Relaxed surfaces of BiMg2PO6 (Pnma)

Miller indices refer to the conventional cell with roughly a = 11.9 Å, b = 5.3 Å, c = 7.8 Å. A slab's termination, or an adsorbate's site, needn't be the most stable one. Unless it was free, the lattice is the bulk crystal's, which may come from another functional.

A (212) slab (16 Bi, 32 Mg, 96 O and 16 P atoms), relaxed in r2SCAN with the first 74 atoms held:
160
Lattice="13.1444 0 0 -4.6398 13.459 0 0 0 26.3817" pbc="T T F"
O 1.708 7.41 10.876
O -1.989 8.91 11.097
O 6.709 12.285 11.102
O 0.379 2.15 11.155
O 9.078 5.525 11.161
O 5.43 7.042 11.349
Mg 0.015 8.443 11.327
P 5.623 11.189 11.299
O 7.765 0.41 11.388
Mg 2.386 1.634 11.362
P 8.103 4.358 11.491
O 9.255 10.481 11.456
Bi 5.857 1.547 11.599
O 6.297 9.863 11.631
Mg 8.714 12.359 11.618
Mg 11.084 5.646 11.704
Bi 3.617 8.226 11.695
Bi 1.411 5.499 11.909
Mg 7.088 8.079 11.9
Mg 9.458 1.366 11.986
O -1.27 3.861 11.972
Bi -0.829 12.178 12.005
O 8.917 3.243 12.148
P -3.076 9.367 12.113
Mg 2.642 12.091 12.242
O -2.738 13.314 12.216
P -0.595 2.535 12.305
Mg 5.012 5.282 12.277
O -0.403 6.682 12.255
O 9.094 8.2 12.443
O 4.648 11.575 12.449
O 11.463 1.44 12.502
O 7.016 4.814 12.507
O 3.319 6.315 12.728
O 0.557 9.636 12.786
O 0.984 13.131 12.787
O 3.176 2.419 12.987
O -2.401 9.84 13.395
O 0.218 2.622 13.596
O 8.296 12.587 13.595
O 10.6 5.944 13.654
O 9.271 0.684 13.933
O 4.825 4.059 13.938
O 6.903 7.444 13.875
O 2.457 10.819 13.88
Mg 11.278 0.168 14.14
O 1.178 5.576 14.127
Mg 8.908 6.977 14.105
P 1.37 9.723 14.077
O 5.003 9.016 14.234
O -1.127 12.404 14.166
P 3.851 2.892 14.269
Bi 1.604 0.081 14.377
O 2.045 8.397 14.409
Mg 4.462 10.893 14.396
Mg 6.832 4.18 14.481
Bi -0.636 6.76 14.472
Bi 10.303 4.033 14.687
Mg 2.835 6.613 14.678
O 7.622 2.396 14.75
Bi 8.063 10.712 14.783
Mg 0.566 13.359 14.764
O 4.664 1.777 14.926
P 5.816 7.901 14.89
O 8.489 5.217 15.033
Mg -1.611 10.625 15.02
O 6.154 11.848 14.994
P 8.297 1.07 15.083
Mg 0.759 3.816 15.055
O 4.842 6.734 15.221
O 0.396 10.109 15.227
O 2.764 3.348 15.285
O 2.57 13.433 15.279
O -0.933 4.849 15.506
O -1.539 4.986 7.719
O -3.851 11.69 7.733
O 8.375 2.188 8.09
O 6.019 8.983 8.167
O 2.382 0.251 8.253
O 0.166 6.866 8.334
O 4.73 3.524 8.435
O 2.356 10.177 8.405
O 12.033 2.035 8.633
O 9.745 8.793 8.643
O 0.638 11.995 8.636
Mg 6.601 2.997 8.691
Mg 4.238 9.796 8.69
P -0.778 5.748 8.784
P -3.119 12.544 8.75
Mg 4.272 0.164 8.934
Bi 10.253 3.087 8.899
O 3.069 5.318 9.049
Mg 2.046 6.99 8.985
Bi 7.983 9.845 8.981
Bi 5.758 7.061 9.116
Bi 8.086 0.27 9.183
Mg -1.792 9.781 9.23
Mg 0.55 2.926 9.263
P 1.282 10.786 9.315
O 6.126 1.223 9.389
O 3.83 8.016 9.423
P 3.69 3.982 9.469
O 0.083 4.766 9.637
O 0.168 9.718 9.637
O -2.156 11.653 9.591
O 2.536 2.931 9.666
Mg 11.769 0.448 9.787
O -1.856 6.331 9.802
Mg 9.515 7.184 9.791
O -4.219 13.1 9.756
O 9.944 1.177 10.044
O 7.653 7.829 9.988
O 4.837 11.121 9.985
O 7.42 3.922 10.198
O 1.91 11.204 10.659
O 4.045 0.621 10.848
O 4.391 4.105 10.839
O 9.528 8.154 15.543
O -3.27 11.638 15.534
O 12.009 1.054 15.723
O 6.5 8.337 16.184
O 3.975 11.082 16.337
O 9.083 1.138 16.396
O 6.266 4.43 16.393
Mg 4.405 5.075 16.59
O 2.631 5.928 16.58
Mg 2.15 11.811 16.595
O 0.354 12.618 16.626
O 0.606 2.541 16.745
O 0.692 7.492 16.745
O -1.761 9.328 16.715
O 2.93 0.606 16.79
P 10.23 8.277 16.913
O 10.09 4.243 16.959
O 7.794 11.035 16.992
P -0.507 1.473 17.067
Mg 0.225 9.333 17.119
Mg 2.567 2.478 17.152
Bi 5.833 11.989 17.199
Bi 8.161 5.198 17.266
O -2.294 6.941 17.332
Bi 5.937 2.414 17.401
Mg -1.272 5.269 17.396
Mg -3.497 12.095 17.447
Bi 3.666 9.172 17.483
P 1.553 6.511 17.597
P -0.745 13.173 17.631
O 0.137 0.264 17.746
Mg 9.681 2.463 17.692
O 4.175 3.466 17.738
Mg 7.319 9.262 17.691
O 1.886 10.224 17.748
O 9.19 8.735 17.946
O 11.564 2.082 17.977
O 0.609 5.393 18.048
O -1.607 12.008 18.128
O 7.9 3.276 18.215
O 5.544 10.071 18.292
O 4.626 0.568 18.649
O 2.314 7.273 18.662

A (301) slab (12 Bi, 24 Mg, 72 O and 12 P atoms), relaxed in r2SCAN with the first 44 atoms held:
120
Lattice="5.2865 0 0 0 26.2787 0 0 0 24.9248" pbc="T T F"
O 1.322 4.231 10.547
O 1.322 16.768 10.62
O 3.965 5.69 10.767
O 3.965 18.227 10.84
Mg 3.965 22.457 10.981
Mg 3.965 9.368 11.068
Bi 3.965 2.034 11.402
Bi 3.965 15.293 11.463
O 3.965 20.612 11.673
O 0.01 13.536 11.808
O 2.634 13.536 11.808
O 2.653 0.35 11.901
O 5.277 0.35 11.901
O 0.04 10.594 12.034
O 2.603 10.594 12.034
O 0.04 23.66 11.997
O 2.603 23.66 11.997
P 3.965 19.14 12.066
P 3.965 6.241 12.189
O 3.965 7.77 12.203
Mg 3.965 12.124 12.407
Mg 3.965 25.163 12.417
Mg 1.322 4.257 12.508
Mg 1.322 17.296 12.518
O 1.322 21.65 12.722
P 1.322 23.179 12.736
O 2.684 5.76 12.928
O 5.246 5.76 12.928
P 1.322 10.281 12.859
O 2.684 18.826 12.891
O 5.246 18.826 12.891
O 0.01 2.792 13.024
O 2.634 2.792 13.024
O 2.653 15.884 13.117
O 5.277 15.884 13.117
O 1.322 8.808 13.252
Bi 1.322 1.107 13.523
Bi 1.322 14.127 13.462
Mg 1.322 6.963 13.944
Mg 1.322 20.052 13.857
O 1.322 11.193 14.085
O 1.322 23.73 14.157
O 3.965 12.653 14.305
O 3.965 25.189 14.378
O 3.965 10.981 7.49
O 3.965 24.259 7.476
Bi 3.965 8.359 7.885
Bi 3.965 21.409 7.871
Mg 3.965 2.318 8.039
O 3.965 13.497 7.965
O 3.965 0.488 8.073
Mg 3.965 15.331 8.078
O 2.662 6.652 8.279
O 5.268 6.652 8.279
O 0.027 16.715 8.449
O 2.616 16.715 8.449
O 2.682 19.749 8.366
O 5.247 19.749 8.366
O 0.035 3.625 8.477
O 2.609 3.625 8.477
P 3.965 12.066 8.527
P 3.965 25.295 8.551
Mg 3.965 5.313 8.841
Mg 3.965 18.326 8.857
O 1.322 14.733 9.16
P 1.322 16.256 9.188
P 1.322 3.349 9.312
Mg 1.322 23.628 9.313
Mg 1.322 10.443 9.392
O 2.693 11.929 9.44
O 5.237 11.929 9.44
O 2.647 9.001 9.544
O 5.282 9.001 9.544
O 0.009 22.175 9.465
O 2.634 22.175 9.465
O 2.687 25.143 9.458
O 5.243 25.143 9.458
O 1.322 1.862 9.684
Bi 1.322 7.182 9.819
Bi 1.322 20.37 9.865
Mg 1.322 13.151 10.28
Mg 1.322 0.028 10.371
Mg 3.965 3.113 14.554
Mg 3.965 16.269 14.645
Bi 3.965 9.051 15.059
Bi 3.965 22.238 15.106
O 3.965 1.279 15.241
O 0.004 20.419 15.381
O 2.639 20.419 15.381
O 0.043 4.277 15.467
O 2.6 4.277 15.467
O 2.653 7.245 15.46
O 5.277 7.245 15.46
O 0.05 17.491 15.484
O 2.594 17.491 15.484
Mg 3.965 18.977 15.533
Mg 3.965 5.792 15.612
P 3.965 26.071 15.613
P 3.965 13.164 15.737
O 3.965 14.688 15.765
Mg 1.322 11.094 16.068
Mg 1.322 24.107 16.084
P 1.322 4.125 16.374
P 1.322 17.354 16.397
O 2.678 25.795 16.448
O 5.252 25.795 16.448
O 2.67 12.705 16.476
O 5.259 12.705 16.476
O 0.039 9.671 16.559
O 2.604 9.671 16.559
O 0.019 22.768 16.645
O 2.625 22.768 16.645
Mg 1.322 14.089 16.847
Mg 1.322 0.824 16.886
O 1.322 2.653 16.852
O 1.322 15.924 16.959
Bi 1.322 21.061 17.039
Bi 1.322 8.011 17.053
O 1.322 5.161 17.449
O 1.322 18.439 17.435

A (111) slab (12 Bi, 24 Mg, 72 O and 12 P atoms), relaxed in r2SCAN:
120
Lattice="9.4305 0 0 2.9635 12.6827 0 0 0 28.1482" pbc="T T F"
O 6.768 10.872 7.429
O 6.27 5.362 8.34
Bi 6.921 9.111 8.339
Mg 5.263 11.719 8.375
O 2.509 4.136 8.488
O 3.257 11.8 8.469
Bi 1.247 2.635 8.557
Mg 8.16 5.502 8.846
O 3.118 0.678 9.125
O 8.661 3.67 9.236
O 9.63 6.628 9.169
O 5.209 9.927 9.352
O 4.867 7.182 9.456
O 8.231 0.828 9.613
Mg 7.081 2.384 9.564
P 5.716 5.928 9.65
Mg 3.661 8.717 9.647
O 5.174 1.99 9.836
O 11.183 8.482 9.775
P 12.055 12.252 9.788
P 4.255 0.817 10.167
P 10.541 7.179 10.26
O 8.017 12.201 10.302
Mg 2.975 4.44 10.381
O 7.031 6.293 10.438
O 7.701 9.399 10.384
O 4.945 4.886 10.485
O 11.14 11.163 10.451
Mg 9.192 10.719 10.639
O 1.472 2.908 10.663
O 2.187 6.193 10.721
O 3.78 12.512 10.777
O 7.22 2.986 11.449
O 3.561 1.063 11.549
Bi 9.145 3.964 11.471
O 9.688 7.482 11.538
O 3.909 9.298 11.529
Bi 5.814 10.359 11.458
Mg 7.732 7.684 11.677
Mg 1.563 1.271 11.855
Mg 5.464 3.794 12.159
Mg 11.675 10.164 12.238
O 3.398 4.013 12.483
O 6.206 8.561 12.594
O 9.625 10.352 12.576
Bi 7.478 1.114 12.657
O 9.395 2.185 12.708
Bi 4.203 7.425 12.658
O 6.277 5.251 13.222
O 5.623 2.152 13.381
O 2.344 8.461 13.421
O 3.008 11.591 13.352
Mg 4.038 0.865 13.488
Mg 10.187 7.219 13.517
O 8.216 6.75 13.593
O 2.042 0.385 13.668
O 1.886 5.609 13.753
O 8.082 11.924 13.761
P 2.825 4.4 13.869
P 9.021 10.731 13.966
P 7.416 5.568 14.182
P 4.182 11.899 14.279
O 8.355 4.374 14.388
O 5.121 10.689 14.396
O 2.001 3.231 14.48
Mg 6.251 9.08 14.631
O 8.222 9.549 14.555
Mg 9.436 2.751 14.66
O 4.663 7.837 14.727
O 7.851 1.464 14.767
O 3.999 4.707 14.796
O 10.16 11.048 14.926
O 4.079 1.431 15.44
Bi 5.996 2.502 15.492
Bi 2.804 8.873 15.49
O 6.812 5.947 15.572
O 10.232 7.738 15.554
O 3.609 12.285 15.665
Mg 4.762 6.135 15.91
Mg 10.974 12.505 15.989
Mg 2.48 2.345 16.293
Mg 8.706 8.615 16.471
O 9.913 2.553 16.599
O 3.098 7 16.62
O 6.749 8.817 16.61
O 6.254 0.63 16.699
Bi 10.623 5.94 16.691
Bi 7.293 12.335 16.677
O 3.227 3.787 17.372
O 4.82 10.105 17.427
O 2.572 0.708 17.485
Mg 7.246 5.58 17.509
O 5.297 5.135 17.697
O 9.406 10.006 17.71
O 11.492 11.413 17.663
O 8.421 4.098 17.846
O 8.737 6.9 17.765
Mg 4.032 11.858 17.767
P 5.897 9.12 17.888
P 9.219 2.799 17.981
O 8.3 1.626 18.312
P 4.382 4.046 18.36
O 5.254 7.817 18.373
O 5.243 2.788 18.535
Mg 3.346 7.582 18.501
P 10.721 10.371 18.499
Mg 6.393 1.232 18.584
O 2.14 9.117 18.692
O 1.798 6.372 18.796
O 7.777 12.629 18.912
O 0.926 2.939 19.023
O 6.807 9.671 18.98
Mg 8.277 10.797 19.302
Bi 2.796 0.981 19.592
O 3.75 4.499 19.679
O 4.499 12.163 19.66
Mg 1.744 4.58 19.773
Bi 9.516 7.187 19.809
O 10.167 10.936 19.809
O 9.67 5.427 20.719

A (101) slab (8 Bi, 16 Mg, 48 O and 8 P atoms), relaxed in r2SCAN with the first 32 atoms held:
80
Lattice="5.2865 0 0 0 14.2363 0 0 0 26.7005" pbc="T T F"
O 0.01 5.064 11.18
O 2.634 5.064 11.18
O 2.653 12.095 11.237
O 5.277 12.095 11.237
Mg 1.322 13.619 11.419
Mg 1.322 6.592 11.46
P 3.965 1.206 11.943
P 3.965 8.473 12.169
O 3.965 2.68 12.334
O 2.684 0.525 12.503
O 5.246 0.525 12.503
Mg 3.965 4.625 12.65
O 2.684 7.688 12.571
O 5.246 7.688 12.571
Mg 3.965 11.744 12.75
O 3.965 9.792 12.941
O 1.322 3.06 13.76
Mg 1.322 1.108 13.95
O 0.04 5.164 14.129
O 2.603 5.164 14.129
Mg 1.322 8.227 14.051
O 0.04 12.327 14.198
O 2.603 12.327 14.198
O 1.322 10.172 14.367
P 1.322 4.379 14.532
P 1.322 11.645 14.758
Mg 3.965 6.259 15.241
Mg 3.965 13.469 15.282
O 0.01 0.757 15.464
O 2.634 0.757 15.464
O 2.653 7.787 15.521
O 5.277 7.787 15.521
O 1.322 13.125 7.116
O 1.322 5.978 7.435
Mg 1.322 11.315 7.615
O 0.081 1.021 7.703
O 2.562 1.021 7.703
Mg 1.322 4.113 7.687
O 0.068 8.167 7.714
O 2.576 8.167 7.714
P 1.322 0.186 7.975
P 1.322 7.398 8.095
Mg 3.965 1.959 8.649
Mg 3.965 9.156 8.674
O 2.688 3.628 8.936
O 5.242 3.628 8.936
O 2.671 10.803 8.878
O 5.259 10.803 8.878
Bi 3.965 5.372 9.454
Bi 3.965 12.543 9.516
O 1.322 13.928 9.467
O 1.322 7.168 9.634
O 3.965 1.049 10.424
Bi 1.322 10.448 10.604
Bi 1.322 3.374 10.726
O 3.965 8.702 10.657
O 1.322 4.15 16.043
Bi 3.965 9.477 15.975
Bi 3.965 2.404 16.096
O 1.322 11.803 16.277
O 3.965 5.684 17.067
Bi 1.322 0.308 17.185
Bi 1.322 7.48 17.247
O 3.965 13.16 17.234
O 0.028 2.049 17.823
O 2.616 2.049 17.823
O 0.044 9.224 17.764
O 2.599 9.224 17.764
Mg 1.322 3.696 18.026
Mg 1.322 10.892 18.052
P 3.965 5.454 18.605
P 3.965 12.666 18.726
O 2.711 4.685 18.986
O 5.219 4.685 18.986
Mg 3.965 8.739 19.013
O 2.724 11.831 18.998
O 5.205 11.831 18.998
Mg 3.965 1.536 19.086
O 3.965 6.874 19.265
O 3.965 13.963 19.585
